Relaxed surfaces of GeAs (I4mm)

Miller indices refer to the conventional cell with roughly a = 3.7 Å, c = 5.8 Å. A slab's termination, or an adsorbate's site, needn't be the most stable one. Unless it was free, the lattice is the bulk crystal's, which may come from another functional.

A (100) slab (9 As and 9 Ge atoms), relaxed in r2SCAN:
18
Lattice="3.6958 0 0 0 5.9724 0 0 0 28.6831" pbc="T T F"
Ge 1.837 5.966 6.767
As 1.837 2.499 6.872
Ge 3.684 3.054 8.313
As 3.684 5.493 8.352
As 3.684 2.505 10.743
Ge 3.684 0.062 10.78
As 1.837 5.507 12.409
Ge 1.837 2.995 12.45
Ge 3.684 0.041 14.353
As 3.684 2.529 14.354
Ge 1.837 2.995 16.259
As 1.837 5.508 16.298
Ge 3.684 0.061 17.925
As 3.684 2.503 17.965
Ge 3.684 3.053 20.396
As 3.684 5.491 20.353
As 1.837 2.498 21.837
Ge 1.837 5.964 21.938

A (301) slab (13 As and 13 Ge atoms), relaxed in r2SCAN with the first 10 atoms held:
26
Lattice="3.6958 0 0 -1.8479 9.1472 0 0 0 28.8817" pbc="T T F"
Ge 0 5.134 11.776
As 0 7.575 12.28
Ge 1.848 1.836 12.983
As 1.848 4.277 13.486
Ge 1.848 7.685 14.189
As 0 0.979 14.693
Ge 0 4.388 15.396
As 0 6.828 15.899
Ge 1.848 1.09 16.602
As 1.848 3.53 17.106
Ge 0 8.892 6.898
As 1.848 2.21 7.395
Ge 1.848 5.665 7.679
As 1.848 8.073 8.319
Ge 0 2.628 8.884
As 0 5.051 9.23
Ge 1.848 8.424 10.757
As 0 1.688 11.195
Ge 1.848 6.981 17.645
As 0 0.235 18.129
Ge 1.848 3.669 19.591
As 1.848 6.088 19.97
Ge 0 0.57 20.574
As 0 2.961 21.003
Ge 0 6.406 21.601
As 0 8.91 21.892

A (101) slab (5 As and 5 Ge atoms), relaxed in r2SCAN with the first 4 atoms held:
10
Lattice="3.6958 0 0 -1.8479 3.5117 0 0 0 27.7822" pbc="T T F"
As 0 0.202 11.404
Ge 0 3.161 13.235
As 1.848 1.769 14.547
Ge 0 1.217 16.378
Ge 1.848 3.295 6.846
As 0 1.999 8.123
Ge 1.848 1.608 10.074
As 0 3.428 17.569
Ge 0 3.223 20.02
As 1.848 2.005 21.101
